Relaxed point defects in IrSb3 (Im-3)

Each is one defect in a periodic cell, named by the atoms that it adds and removes. Nearby atoms may have rearranged, and its site needn't be the most stable one. Unless it was free, the lattice is the bulk crystal's, which may come from another functional.

One interstitial Sb atom (Ir16Sb49, charge -2, atomic moments summing to 0.5 μB), relaxed in r2SCAN+rVV10:
65
Lattice="-9.2937 -9.2937 0 -9.2937 0 -9.2937 0 -9.2937 -9.2937" pbc="T T T"
Sb -15.363 -13.942 -17.103
Sb -12.512 -13.935 -17.106
Ir -11.617 -11.614 -16.258
Ir -16.256 -16.254 -16.244
Sb -13.931 -17.095 -15.374
Sb -13.948 -10.778 -15.381
Sb -10.713 -9.283 -15.434
Sb -7.878 -9.294 -15.449
Sb -10.799 -15.368 -13.953
Sb -17.083 -12.516 -13.952
Sb -17.111 -15.364 -13.936
Sb -10.769 -12.516 -13.945
Sb -13.942 -17.101 -12.523
Sb -13.938 -10.788 -12.526
Sb -10.706 -9.291 -12.433
Sb -7.866 -9.303 -12.442
Ir -11.635 -16.251 -11.636
Ir -16.246 -11.637 -11.64
Ir -11.616 -11.616 -11.63
Ir -6.966 -11.627 -11.621
Ir -11.622 -6.968 -11.622
Ir -6.97 -6.977 -11.626
Sb -15.364 -13.948 -10.796
Sb -12.519 -13.936 -10.793
Sb -9.305 -15.467 -10.7
Sb -9.29 -12.443 -10.717
Sb -9.298 -6.138 -10.724
Sb -9.289 -3.117 -10.715
Sb -15.437 -10.73 -9.303
Sb -12.436 -10.7 -9.301
Sb -6.121 -10.729 -9.3
Sb -3.068 -10.673 -9.308
Sb -15.519 -7.916 -9.291
Sb -12.467 -7.86 -9.302
Sb -6.154 -7.89 -9.298
Sb -3.153 -7.859 -9.3
Sb -9.298 -15.47 -7.884
Sb -9.294 -12.449 -7.877
Sb -9.297 -6.146 -7.884
Sb -9.286 -3.122 -7.9
Sb -6.07 -4.652 -7.808
Sb -3.225 -4.643 -7.805
Ir -11.623 -11.615 -6.971
Ir -6.969 -11.618 -6.979
Ir -11.62 -6.964 -6.981
Ir -6.971 -6.971 -6.968
Ir -2.341 -6.954 -6.962
Ir -6.956 -2.337 -6.966
Sb -10.723 -9.288 -6.157
Sb -7.883 -9.296 -6.165
Sb -4.649 -7.8 -6.075
Sb -4.65 -1.486 -6.077
Sb -7.821 -6.074 -4.654
Sb -1.476 -3.225 -4.662
Sb -1.505 -6.073 -4.65
Sb -7.791 -3.222 -4.649
Sb -10.711 -9.293 -3.151
Sb -7.876 -9.307 -3.164
Sb -4.643 -7.809 -3.221
Sb -4.656 -1.492 -3.226
Ir -2.332 -2.334 -2.355
Ir -6.975 -6.976 -2.34
Sb -6.077 -4.656 -1.492
Sb -3.226 -4.645 -1.494
Sb -9.294 -9.295 -0.004

Ir in place of one Sb atom (Ir17Sb47, charge +4), relaxed in r2SCAN+rVV10:
64
Lattice="-9.2937 -9.2937 0 -9.2937 0 -9.2937 0 -9.2937 -9.2937" pbc="T T T"
Sb -12.531 -13.942 -17.098
Ir -16.492 -16.221 -16.35
Ir -11.617 -11.629 -16.263
Sb -13.998 -17.076 -15.403
Sb -13.938 -10.781 -15.364
Sb -10.737 -9.312 -15.404
Sb -7.851 -9.323 -15.409
Sb -17.12 -15.354 -13.908
Sb -10.805 -15.381 -13.935
Sb -17.096 -12.485 -13.941
Sb -10.77 -12.524 -13.931
Sb -13.93 -17.094 -12.536
Sb -13.948 -10.783 -12.518
Sb -10.724 -9.298 -12.437
Sb -7.866 -9.299 -12.433
Ir -11.612 -16.264 -11.6
Ir -16.26 -11.626 -11.611
Ir -11.621 -11.623 -11.618
Ir -6.97 -11.628 -11.613
Ir -11.622 -6.973 -11.616
Ir -6.955 -6.985 -11.615
Sb -15.359 -13.946 -10.792
Sb -12.526 -13.939 -10.826
Sb -9.292 -12.428 -10.715
Sb -9.295 -6.16 -10.699
Sb -9.284 -3.18 -10.72
Sb -9.297 -15.465 -10.556
Sb -15.421 -10.746 -9.289
Sb -12.455 -10.718 -9.293
Sb -6.142 -10.722 -9.289
Sb -3.173 -10.733 -9.292
Sb -15.438 -7.893 -9.298
Sb -6.123 -7.862 -9.286
Sb -3.144 -7.878 -9.3
Sb -12.453 -7.85 -9.29
Ir -9.299 -15.229 -7.952
Sb -12.474 -13.917 -7.867
Sb -6.119 -13.934 -7.864
Sb -9.292 -12.484 -7.871
Sb -9.287 -3.18 -7.864
Sb -9.302 -6.155 -7.848
Sb -6.054 -4.661 -7.798
Ir -11.61 -11.61 -6.968
Ir -6.966 -11.621 -6.97
Ir -11.648 -6.966 -6.966
Ir -6.949 -6.971 -6.966
Ir -2.105 -6.921 -7.046
Ir -6.956 -2.343 -6.962
Sb -10.718 -9.28 -6.141
Sb -7.855 -9.285 -6.13
Sb -4.58 -7.793 -6.111
Sb -4.648 -1.493 -6.079
Sb -1.465 -3.203 -4.657
Sb -7.833 -6.103 -4.644
Sb -1.444 -6.064 -4.624
Sb -7.806 -3.242 -4.641
Sb -10.72 -9.298 -3.16
Sb -4.642 -7.79 -3.246
Sb -4.65 -1.479 -3.214
Sb -7.88 -9.309 -3.149
Ir -6.977 -6.975 -2.316
Ir -2.322 -2.333 -2.324
Sb -6.055 -4.658 -1.534
Sb -3.22 -4.653 -1.481

Ir in place of one Sb atom (Ir17Sb47, charge -2, atomic moments summing to 1.5 μB), relaxed in r2SCAN+rVV10:
64
Lattice="-9.2937 -9.2937 0 -9.2937 0 -9.2937 0 -9.2937 -9.2937" pbc="T T T"
Sb -12.552 -13.976 -17.107
Ir -16.258 -16.293 -16.285
Ir -11.63 -11.651 -16.278
Sb -10.717 -9.318 -15.461
Sb -7.885 -9.318 -15.47
Sb -13.939 -17.112 -15.381
Sb -13.953 -10.797 -15.375
Sb -17.126 -15.388 -13.997
Sb -17.09 -12.538 -13.953
Sb -10.775 -12.546 -13.951
Sb -10.773 -15.399 -13.918
Sb -13.93 -17.125 -12.524
Sb -13.942 -10.807 -12.525
Sb -10.715 -9.317 -12.477
Sb -7.862 -9.314 -12.483
Ir -11.613 -16.296 -11.611
Ir -16.262 -11.64 -11.628
Ir -11.613 -11.64 -11.63
Ir -6.977 -11.639 -11.628
Ir -11.61 -6.993 -11.638
Ir -6.977 -6.991 -11.638
Sb -15.353 -13.968 -10.805
Sb -12.498 -13.973 -10.811
Sb -9.29 -12.521 -10.696
Sb -9.299 -6.154 -10.739
Sb -9.289 -3.175 -10.732
Sb -9.299 -15.531 -10.396
Sb -15.426 -10.754 -9.303
Sb -12.431 -10.734 -9.3
Sb -6.172 -10.742 -9.301
Sb -3.18 -10.748 -9.305
Sb -15.441 -7.899 -9.299
Sb -12.44 -7.884 -9.302
Sb -6.128 -7.885 -9.308
Sb -3.136 -7.891 -9.298
Sb -12.411 -13.97 -7.855
Sb -6.158 -13.976 -7.857
Sb -9.298 -6.146 -7.875
Sb -9.29 -3.176 -7.881
Ir -9.27 -15.24 -7.804
Sb -9.303 -12.613 -7.843
Sb -6.024 -4.679 -7.814
Ir -11.614 -11.628 -6.972
Ir -6.975 -11.642 -6.978
Ir -11.608 -6.986 -6.97
Ir -6.98 -6.991 -6.975
Ir -2.328 -6.991 -6.994
Ir -6.966 -2.356 -6.981
Sb -10.722 -9.311 -6.137
Sb -7.873 -9.318 -6.139
Sb -4.636 -7.816 -6.091
Sb -4.651 -1.511 -6.083
Sb -1.48 -6.099 -4.701
Sb -7.796 -3.248 -4.653
Sb -1.489 -3.247 -4.658
Sb -7.82 -6.1 -4.627
Sb -10.712 -9.314 -3.152
Sb -7.872 -9.312 -3.154
Sb -4.64 -7.827 -3.236
Sb -4.661 -1.511 -3.233
Ir -6.967 -7 -2.323
Ir -2.329 -2.349 -2.333
Sb -6.091 -4.675 -1.521
Sb -3.235 -4.678 -1.503

Ir in place of one Sb atom (Ir17Sb47, charge -4, atomic moments summing to 1.5 μB), loosely relaxed in r2SCAN+rVV10:
64
Lattice="-9.2937 -9.2937 0 -9.2937 0 -9.2937 0 -9.2937 -9.2937" pbc="T T T"
Sb -12.585 -13.953 -17.1
Ir -11.625 -11.631 -16.278
Ir -16.2 -16.264 -16.25
Sb -10.711 -9.294 -15.474
Sb -7.878 -9.271 -15.506
Sb -13.924 -17.096 -15.363
Sb -13.954 -10.781 -15.369
Sb -17.118 -15.359 -14.008
Sb -17.085 -12.508 -13.959
Sb -10.786 -12.518 -13.951
Sb -10.779 -15.372 -13.907
Sb -13.925 -17.099 -12.515
Sb -13.946 -10.784 -12.523
Sb -10.714 -9.29 -12.481
Sb -7.867 -9.284 -12.496
Ir -11.615 -16.273 -11.598
Ir -16.267 -11.613 -11.628
Ir -11.616 -11.607 -11.633
Ir -6.974 -11.604 -11.639
Ir -11.612 -6.966 -11.633
Ir -6.974 -6.964 -11.637
Sb -15.35 -13.941 -10.79
Sb -12.498 -13.944 -10.816
Sb -9.29 -12.47 -10.711
Sb -9.298 -6.139 -10.741
Sb -9.286 -3.159 -10.729
Sb -9.307 -15.463 -10.382
Sb -15.428 -10.724 -9.304
Sb -12.42 -10.716 -9.294
Sb -6.186 -10.712 -9.305
Sb -3.189 -10.732 -9.301
Sb -15.46 -7.867 -9.275
Sb -12.439 -7.861 -9.295
Sb -6.133 -7.852 -9.3
Sb -3.134 -7.875 -9.278
Sb -12.238 -13.994 -7.87
Sb -9.278 -12.589 -7.86
Sb -9.296 -6.126 -7.876
Sb -9.281 -3.168 -7.877
Ir -9.331 -15.202 -7.814
Sb -6.221 -13.956 -7.848
Sb -5.949 -4.648 -7.799
Ir -11.599 -11.599 -6.968
Ir -6.978 -11.59 -6.977
Ir -11.601 -6.961 -6.961
Ir -6.986 -6.956 -6.964
Ir -6.964 -2.33 -6.987
Ir -2.407 -7.034 -6.944
Sb -10.725 -9.286 -6.137
Sb -7.879 -9.281 -6.134
Sb -4.641 -1.497 -6.083
Sb -4.672 -7.803 -6.049
Sb -1.485 -6.095 -4.716
Sb -7.796 -3.21 -4.661
Sb -1.484 -3.234 -4.662
Sb -7.821 -6.065 -4.612
Sb -4.65 -7.814 -3.206
Sb -4.654 -1.487 -3.235
Sb -10.714 -9.288 -3.147
Sb -7.873 -9.282 -3.147
Ir -6.974 -6.969 -2.305
Ir -2.325 -2.329 -2.331
Sb -3.239 -4.654 -1.495
Sb -6.102 -4.639 -1.51

Ir in place of one Sb atom (Ir17Sb47, charge +3, atomic moments summing to 0.8 μB), relaxed in r2SCAN+rVV10:
64
Lattice="-9.2937 -9.2937 0 -9.2937 0 -9.2937 0 -9.2937 -9.2937" pbc="T T T"
Sb -12.527 -13.95 -17.101
Ir -16.452 -16.23 -16.342
Ir -11.619 -11.633 -16.269
Sb -13.99 -17.071 -15.401
Sb -13.94 -10.779 -15.372
Sb -10.714 -9.318 -15.415
Sb -7.875 -9.324 -15.415
Sb -17.132 -15.36 -13.915
Sb -10.802 -15.382 -13.928
Sb -17.098 -12.488 -13.945
Sb -10.77 -12.521 -13.933
Sb -13.928 -17.09 -12.533
Sb -13.946 -10.782 -12.522
Sb -10.72 -9.292 -12.442
Sb -7.866 -9.295 -12.44
Ir -11.611 -16.263 -11.589
Ir -16.259 -11.624 -11.613
Ir -11.619 -11.615 -11.62
Ir -6.969 -11.622 -11.622
Ir -11.623 -6.969 -11.618
Ir -6.959 -6.979 -11.616
Sb -15.359 -13.946 -10.788
Sb -12.52 -13.934 -10.815
Sb -9.289 -12.439 -10.716
Sb -9.297 -6.157 -10.703
Sb -9.285 -3.178 -10.723
Sb -9.295 -15.453 -10.532
Sb -15.417 -10.739 -9.293
Sb -12.443 -10.712 -9.292
Sb -6.154 -10.721 -9.297
Sb -3.18 -10.733 -9.295
Sb -15.424 -7.89 -9.297
Sb -12.441 -7.856 -9.289
Sb -6.129 -7.866 -9.287
Sb -3.151 -7.883 -9.295
Ir -9.298 -15.259 -7.917
Sb -12.472 -13.924 -7.862
Sb -6.111 -13.939 -7.863
Sb -9.295 -12.524 -7.875
Sb -9.299 -6.158 -7.85
Sb -9.287 -3.182 -7.87
Sb -6.052 -4.658 -7.802
Ir -11.612 -11.616 -6.969
Ir -6.97 -11.625 -6.976
Ir -11.639 -6.967 -6.962
Ir -6.951 -6.969 -6.963
Ir -2.14 -6.927 -7.042
Ir -6.958 -2.34 -6.97
Sb -10.719 -9.285 -6.142
Sb -7.861 -9.286 -6.139
Sb -4.586 -7.785 -6.109
Sb -4.649 -1.487 -6.084
Sb -1.471 -3.2 -4.657
Sb -7.83 -6.097 -4.638
Sb -1.461 -6.062 -4.627
Sb -7.802 -3.234 -4.646
Sb -10.715 -9.293 -3.155
Sb -7.878 -9.304 -3.152
Sb -4.644 -7.785 -3.244
Sb -4.649 -1.479 -3.221
Ir -6.978 -6.972 -2.308
Ir -2.32 -2.327 -2.324
Sb -6.062 -4.648 -1.517
Sb -3.223 -4.648 -1.484

Ir in place of one Sb atom (Ir17Sb47, charge -3, atomic moments summing to 0.8 μB), loosely relaxed in r2SCAN+rVV10:
64
Lattice="-9.2937 -9.2937 0 -9.2937 0 -9.2937 0 -9.2937 -9.2937" pbc="T T T"
Sb -12.568 -13.953 -17.104
Ir -16.22 -16.249 -16.272
Ir -11.628 -11.627 -16.275
Sb -10.722 -9.284 -15.472
Sb -7.879 -9.272 -15.496
Sb -13.931 -17.092 -15.369
Sb -13.96 -10.779 -15.369
Sb -17.12 -15.358 -14.007
Sb -17.088 -12.51 -13.95
Sb -10.777 -15.375 -13.91
Sb -10.78 -12.519 -13.95
Sb -13.926 -17.099 -12.519
Sb -13.941 -10.788 -12.52
Sb -10.712 -9.29 -12.485
Sb -7.859 -9.286 -12.498
Ir -11.612 -16.274 -11.6
Ir -16.264 -11.612 -11.624
Ir -11.609 -11.611 -11.627
Ir -6.978 -11.612 -11.631
Ir -11.613 -6.969 -11.633
Ir -6.977 -6.968 -11.64
Sb -15.354 -13.943 -10.795
Sb -12.502 -13.948 -10.822
Sb -9.288 -12.49 -10.689
Sb -9.298 -6.132 -10.742
Sb -9.287 -3.153 -10.726
Sb -9.304 -15.491 -10.377
Sb -15.423 -10.727 -9.301
Sb -12.424 -10.713 -9.294
Sb -6.179 -10.715 -9.3
Sb -3.185 -10.727 -9.3
Sb -15.447 -7.867 -9.285
Sb -12.439 -7.86 -9.297
Sb -6.133 -7.854 -9.303
Sb -3.142 -7.87 -9.284
Sb -12.289 -13.974 -7.877
Sb -6.188 -13.949 -7.857
Sb -9.295 -6.122 -7.874
Sb -9.283 -3.16 -7.873
Ir -9.304 -15.207 -7.791
Sb -9.289 -12.602 -7.841
Sb -5.972 -4.647 -7.805
Ir -11.596 -11.603 -6.969
Ir -6.98 -11.607 -6.975
Ir -11.604 -6.962 -6.964
Ir -6.983 -6.958 -6.966
Ir -2.394 -6.996 -6.963
Ir -6.964 -2.327 -6.981
Sb -10.724 -9.286 -6.131
Sb -7.875 -9.286 -6.135
Sb -4.662 -7.805 -6.059
Sb -4.64 -1.492 -6.084
Sb -1.497 -6.086 -4.709
Sb -7.795 -3.216 -4.657
Sb -1.489 -3.23 -4.656
Sb -7.822 -6.07 -4.616
Sb -4.646 -7.811 -3.214
Sb -4.66 -1.488 -3.233
Sb -10.713 -9.288 -3.145
Sb -7.872 -9.285 -3.147
Ir -6.971 -6.973 -2.31
Ir -2.329 -2.326 -2.329
Sb -3.236 -4.653 -1.496
Sb -6.095 -4.645 -1.516

Sb in place of one Ir atom (Ir15Sb49, charge +2), relaxed in r2SCAN+rVV10:
64
Lattice="-9.2937 -9.2937 0 -9.2937 0 -9.2937 0 -9.2937 -9.2937" pbc="T T T"
Sb -12.485 -13.948 -17.103
Sb -16.276 -16.273 -16.273
Ir -11.623 -11.623 -16.269
Sb -13.951 -10.792 -15.367
Sb -10.762 -9.299 -15.436
Sb -7.971 -9.491 -15.289
Sb -10.785 -12.523 -13.951
Sb -10.793 -15.372 -13.944
Sb -17.101 -12.481 -13.947
Sb -7.959 -5.994 -13.769
Sb -13.934 -17.121 -12.482
Sb -13.955 -10.8 -12.523
Sb -10.743 -9.298 -12.458
Sb -7.901 -9.309 -12.378
Ir -11.623 -16.268 -11.622
Ir -16.27 -11.622 -11.624
Ir -11.627 -11.628 -11.628
Ir -6.975 -11.624 -11.621
Ir -11.623 -6.975 -11.624
Ir -6.982 -6.982 -11.594
Sb -9.312 -15.419 -10.764
Sb -15.366 -13.945 -10.797
Sb -12.526 -13.949 -10.793
Sb -9.295 -12.453 -10.747
Sb -9.313 -6.127 -10.714
Sb -9.291 -3.151 -10.725
Sb -15.285 -7.96 -9.479
Sb -15.438 -10.764 -9.301
Sb -12.46 -10.744 -9.303
Sb -6.142 -10.701 -9.312
Sb -3.163 -10.723 -9.295
Sb -12.353 -7.894 -9.299
Sb -6.126 -7.856 -9.285
Sb -3.161 -7.874 -9.302
Sb -9.496 -15.301 -7.968
Sb -5.983 -13.758 -7.956
Sb -9.296 -12.374 -7.896
Sb -9.282 -6.132 -7.87
Sb -9.297 -3.162 -7.881
Sb -6.094 -4.674 -7.833
Sb -3.26 -4.642 -7.817
Ir -11.623 -11.62 -6.976
Ir -6.979 -11.582 -6.984
Ir -11.577 -6.988 -6.975
Ir -6.975 -6.974 -6.975
Ir -2.377 -6.966 -6.977
Ir -6.975 -2.371 -6.972
Sb -10.691 -9.308 -6.131
Sb -7.858 -9.277 -6.123
Sb -4.669 -7.823 -6.082
Sb -4.66 -1.578 -6.058
Sb -13.755 -7.944 -5.986
Sb -7.828 -6.093 -4.667
Sb -1.596 -6.058 -4.655
Sb -1.492 -3.208 -4.651
Sb -7.806 -3.248 -4.639
Sb -10.722 -9.296 -3.156
Sb -7.883 -9.301 -3.159
Sb -4.639 -7.824 -3.239
Sb -4.658 -1.5 -3.207
Ir -6.972 -6.974 -2.359
Ir -2.326 -2.325 -2.325
Sb -6.052 -4.647 -1.574
Sb -3.21 -4.654 -1.492

Sb in place of one Ir atom (Ir15Sb49, charge +4), relaxed in r2SCAN+rVV10:
64
Lattice="-9.2937 -9.2937 0 -9.2937 0 -9.2937 0 -9.2937 -9.2937" pbc="T T T"
Sb -12.482 -13.941 -17.102
Sb -16.269 -16.275 -16.278
Ir -11.622 -11.622 -16.269
Sb -13.947 -10.787 -15.371
Sb -10.763 -9.303 -15.437
Sb -7.973 -9.501 -15.277
Sb -10.778 -12.527 -13.955
Sb -10.787 -15.373 -13.944
Sb -8.017 -5.955 -13.733
Sb -13.933 -17.115 -12.471
Sb -13.952 -10.801 -12.528
Sb -10.744 -9.303 -12.459
Sb -7.901 -9.311 -12.373
Ir -11.623 -16.268 -11.622
Ir -16.271 -11.623 -11.625
Ir -11.628 -11.633 -11.635
Ir -6.977 -11.623 -11.621
Ir -11.624 -6.978 -11.622
Ir -6.971 -6.979 -11.627
Sb -9.311 -15.427 -10.771
Sb -15.359 -13.948 -10.798
Sb -12.524 -13.948 -10.796
Sb -9.296 -12.453 -10.747
Sb -9.317 -6.126 -10.71
Sb -9.298 -3.147 -10.72
Sb -15.234 -8.001 -9.515
Sb -15.439 -10.797 -9.302
Sb -12.446 -10.748 -9.308
Sb -6.144 -10.696 -9.315
Sb -3.165 -10.718 -9.293
Sb -12.307 -7.903 -9.298
Sb -3.161 -7.872 -9.301
Sb -6.129 -7.846 -9.291
Sb -5.978 -13.747 -7.967
Sb -9.508 -15.293 -7.941
Sb -9.291 -12.368 -7.896
Sb -9.283 -6.132 -7.854
Sb -9.299 -3.163 -7.877
Sb -6.094 -4.681 -7.829
Sb -3.265 -4.635 -7.823
Ir -11.62 -11.618 -6.979
Ir -6.981 -11.579 -6.982
Ir -11.584 -6.991 -6.979
Ir -6.977 -6.976 -6.977
Ir -2.369 -6.96 -6.972
Ir -6.971 -2.374 -6.972
Sb -10.684 -9.311 -6.121
Sb -7.857 -9.272 -6.121
Sb -4.671 -7.818 -6.1
Sb -4.659 -1.586 -6.061
Sb -13.74 -7.953 -6.008
Sb -7.81 -12.451 -4.652
Sb -7.821 -6.105 -4.662
Sb -1.651 -6.048 -4.652
Sb -1.511 -3.203 -4.651
Sb -7.8 -3.257 -4.637
Sb -7.89 -9.298 -3.154
Sb -4.638 -7.823 -3.249
Sb -4.66 -1.501 -3.21
Sb -10.724 -9.3 -3.146
Ir -6.981 -6.975 -2.326
Ir -2.33 -2.326 -2.323
Sb -6.052 -4.642 -1.581
Sb -3.212 -4.653 -1.492

One interstitial Sb atom (Ir32Sb97, charge +3), loosely relaxed in r2SCAN+rVV10:
129
Lattice="9.2937 9.2937 -9.2937 9.2937 9.2937 9.2937 9.2937 -9.2937 -9.2937" pbc="T T T"
Sb 17.165 -0.014 -15.446
Sb 17.101 3.224 -13.948
Sb 20.086 3.235 -13.945
Sb 13.948 -1.458 -12.501
Sb 17.175 0.014 -12.487
Sb 13.951 1.519 -12.52
Ir 11.632 2.329 -11.625
Ir 16.277 2.33 -11.623
Ir 20.917 2.334 -11.623
Ir 11.573 -2.258 -11.508
Sb 12.507 -4.646 -10.777
Sb 12.518 4.652 -10.787
Sb 15.374 4.656 -10.785
Sb 21.816 4.651 -10.787
Sb 18.6 3.169 -10.722
Sb 18.594 6.142 -10.723
Sb 12.924 -1.562 -9.293
Sb 15.835 -1.363 -9.293
Sb 10.236 -0.895 -9.299
Sb 12.446 1.429 -9.294
Sb 15.504 1.464 -9.294
Sb 12.45 7.87 -9.294
Sb 15.429 7.877 -9.294
Sb 21.746 7.852 -9.294
Sb 24.728 7.854 -9.294
Sb 9.293 -6.282 -7.872
Sb 9.3 3.157 -7.867
Sb 18.6 3.168 -7.867
Sb 9.297 6.138 -7.87
Sb 18.593 6.141 -7.865
Sb 12.507 -4.646 -7.809
Sb 9.221 -3.311 -7.802
Sb 12.518 4.652 -7.802
Sb 15.373 4.655 -7.803
Sb 21.815 4.651 -7.802
Ir 11.574 -2.258 -7.079
Ir 6.979 2.319 -6.974
Ir 11.632 2.329 -6.964
Ir 16.276 2.33 -6.966
Ir 20.918 2.335 -6.965
Ir 6.969 6.962 -6.967
Ir 11.621 6.972 -6.973
Ir 16.267 6.979 -6.975
Ir 20.916 6.97 -6.955
Ir 25.555 11.602 -6.974
Sb 20.004 9.294 -6.194
Sb 13.948 -1.458 -6.086
Sb 7.86 -0.003 -6.141
Sb 10.724 0.043 -6.053
Sb 17.175 0.014 -6.102
Sb 13.951 1.519 -6.069
Sb 13.941 7.804 -6.077
Sb 23.235 7.794 -6.067
Sb 10.734 9.286 -6.129
Sb 17.149 9.302 -6.143
Sb 13.947 10.783 -6.067
Sb 23.231 10.778 -6.074
Sb 10.779 -3.192 -4.679
Sb 7.805 3.22 -4.654
Sb 7.821 6.068 -4.655
Sb 10.797 6.077 -4.65
Sb 17.076 6.073 -4.658
Sb 20.08 12.524 -4.652
Sb 7.783 -3.22 -4.636
Sb 10.786 3.23 -4.642
Sb 17.101 3.224 -4.64
Sb 20.086 3.235 -4.643
Sb 20.072 6.102 -4.615
Sb 17.099 12.513 -4.642
Sb 4.648 -1.489 -3.217
Sb 13.942 -1.499 -3.227
Sb 7.855 0.008 -3.153
Sb 4.653 1.49 -3.228
Sb 13.937 1.484 -3.221
Sb 13.939 7.807 -3.227
Sb 10.735 9.3 -3.151
Sb 17.153 9.29 -3.154
Sb 20.018 9.337 -3.242
Sb 13.948 10.79 -3.217
Sb 10.71 0 -3.1
Sb 17.165 -0.014 -3.144
Ir 2.327 -2.322 -2.322
Ir 6.973 -2.315 -2.319
Ir 11.623 -2.324 -2.34
Ir 2.325 2.322 -2.324
Ir 6.966 2.335 -2.327
Ir 11.617 2.321 -2.321
Ir 16.261 2.308 -2.321
Ir 7.003 6.978 -2.326
Ir 11.625 6.971 -2.328
Ir 16.25 6.954 -2.33
Ir 16.273 11.612 -2.322
Ir 16.263 16.256 -2.327
Sb 12.502 4.645 -1.491
Sb 15.345 4.63 -1.493
Sb 6.081 4.66 -1.498
Sb 18.514 5.98 -1.492
Sb 15.377 13.932 -1.49
Sb 18.586 3.01 -1.422
Sb 9.29 3.141 -1.427
Sb 9.326 6.108 -1.436
Sb 18.594 12.451 -1.428
Sb 18.591 15.431 -1.425
Sb 3.182 1.421 0
Sb 6.148 1.435 -0.001
Sb 12.443 1.416 -0.001
Sb 15.409 1.41 0
Sb 12.445 7.874 -0.001
Sb 15.417 7.86 0
Sb 12.454 10.727 0
Sb 15.438 10.715 -0.001
Sb 9.291 3.141 1.425
Sb 9.325 6.109 1.434
Sb 12.502 4.645 1.49
Sb 15.345 4.63 1.492
Sb 6.081 4.66 1.495
Sb 15.376 13.932 1.488
Ir 2.325 2.322 2.324
Ir 6.966 2.336 2.325
Ir 11.617 2.32 2.32
Ir 7.003 6.976 2.326
Ir 11.624 6.971 2.326
Ir 16.25 6.954 2.329
Sb 10.735 9.301 3.15
Sb 13.938 7.807 3.226
Sb 13.949 10.79 3.216
Sb 10.797 6.077 4.649
Sb 7.822 6.067 4.655
Sb 10.734 9.286 6.127

One Sb vacancy (Ir32Sb95, charge -4, atomic moments summing to 0.6 μB), relaxed in r2SCAN+rVV10:
127
Lattice="9.2937 9.2937 -9.2937 9.2937 9.2937 9.2937 9.2937 -9.2937 -9.2937" pbc="T T T"
Sb 17.148 0.041 -15.485
Sb 17.08 3.207 -14.015
Sb 20.089 3.211 -14.009
Sb 13.932 -1.5 -12.508
Sb 17.159 0.002 -12.482
Sb 13.934 1.478 -12.5
Ir 16.263 -2.321 -11.617
Ir 11.613 2.327 -11.609
Ir 16.268 2.325 -11.631
Sb 12.475 -4.658 -10.787
Sb 15.376 4.646 -10.804
Sb 21.799 4.646 -10.804
Sb 12.517 4.65 -10.788
Sb 18.588 3.16 -10.747
Sb 18.588 6.141 -10.733
Sb 12.419 -1.429 -9.291
Sb 15.415 -1.431 -9.294
Sb 12.456 1.425 -9.29
Sb 15.444 1.426 -9.297
Sb 12.457 7.88 -9.295
Sb 15.439 7.878 -9.294
Sb 21.732 7.879 -9.293
Sb 24.714 7.882 -9.295
Sb 9.293 3.168 -7.863
Sb 18.587 3.153 -7.879
Sb 18.587 6.131 -7.878
Sb 9.294 6.154 -7.864
Sb 12.386 -4.665 -7.807
Sb 9.297 -3.317 -7.803
Sb 15.38 4.643 -7.809
Sb 21.795 4.645 -7.809
Sb 12.523 4.656 -7.806
Ir 6.962 -2.282 -6.96
Ir 11.628 -2.28 -6.962
Ir 11.62 2.339 -6.971
Ir 16.271 2.326 -6.965
Ir 20.904 2.327 -6.965
Ir 11.623 6.974 -6.975
Ir 16.271 6.959 -6.969
Ir 20.902 6.959 -6.969
Ir 25.552 6.975 -6.974
Ir 11.764 11.584 -6.919
Ir 25.398 11.579 -6.916
Sb 10.734 9.331 -6.182
Sb 13.945 -1.491 -6.071
Sb 7.869 0.011 -6.149
Sb 10.719 0.011 -6.149
Sb 17.158 -0.001 -6.13
Sb 13.946 1.492 -6.066
Sb 13.951 7.794 -6.068
Sb 23.221 7.796 -6.067
Sb 17.16 9.292 -6.136
Sb 20.014 9.291 -6.136
Sb 13.995 10.768 -6.048
Sb 23.174 10.769 -6.044
Sb 7.803 -3.23 -4.661
Sb 10.792 -3.227 -4.661
Sb 7.804 6.089 -4.651
Sb 10.787 6.088 -4.651
Sb 7.8 3.233 -4.648
Sb 10.784 3.232 -4.647
Sb 17.112 3.214 -4.614
Sb 20.06 3.214 -4.614
Sb 17.104 6.067 -4.635
Sb 20.073 6.067 -4.636
Sb 17.097 12.515 -4.649
Sb 20.075 12.515 -4.647
Sb 4.645 -1.482 -3.225
Sb 13.942 -1.481 -3.223
Sb 7.865 0.009 -3.162
Sb 10.722 0.007 -3.161
Sb 4.643 1.499 -3.215
Sb 13.944 1.5 -3.213
Sb 13.947 7.793 -3.215
Sb 10.723 9.295 -3.184
Sb 13.948 10.772 -3.208
Sb 17.164 0.007 -3.141
Sb 17.162 9.289 -3.144
Sb 20.014 9.289 -3.144
Ir 2.323 -2.324 -2.323
Ir 6.972 -2.32 -2.329
Ir 11.616 -2.32 -2.328
Ir 6.972 2.33 -2.327
Ir 11.612 2.33 -2.326
Ir 16.266 2.315 -2.328
Ir 11.619 6.972 -2.324
Ir 16.268 6.969 -2.323
Ir 20.906 6.968 -2.323
Ir 11.616 11.618 -2.337
Ir 16.267 11.621 -2.317
Ir 16.265 16.263 -2.321
Sb 6.053 4.65 -1.484
Sb 12.535 4.649 -1.484
Sb 15.405 4.635 -1.492
Sb 15.364 13.943 -1.493
Sb 9.292 3.163 -1.437
Sb 9.294 6.142 -1.431
Sb 18.588 6.081 -1.353
Sb 18.586 12.456 -1.421
Sb 18.588 15.44 -1.423
Sb 18.587 3.067 -1.107
Sb 3.11 1.439 0.025
Sb 6.122 1.44 -0.004
Sb 12.468 1.44 -0.002
Sb 15.484 1.441 0.026
Sb 12.464 7.861 -0.001
Sb 15.459 7.863 0.005
Sb 12.44 10.719 -0.003
Sb 15.427 10.719 0.003
Sb 9.291 3.171 1.409
Sb 9.293 6.134 1.422
Sb 6.01 4.647 1.498
Sb 12.581 4.646 1.498
Sb 15.501 4.623 1.49
Sb 15.358 13.949 1.488
Ir 6.994 2.327 2.319
Ir 11.587 2.327 2.319
Ir 6.971 6.97 2.321
Ir 11.615 6.969 2.319
Ir 16.261 11.632 2.322
Sb 13.936 7.8 3.22
Sb 10.723 9.292 3.161
Sb 13.937 10.784 3.226
Sb 7.801 6.075 4.644
Sb 10.789 6.075 4.643
Sb 10.716 9.3 6.151
Ir 11.615 11.608 6.967
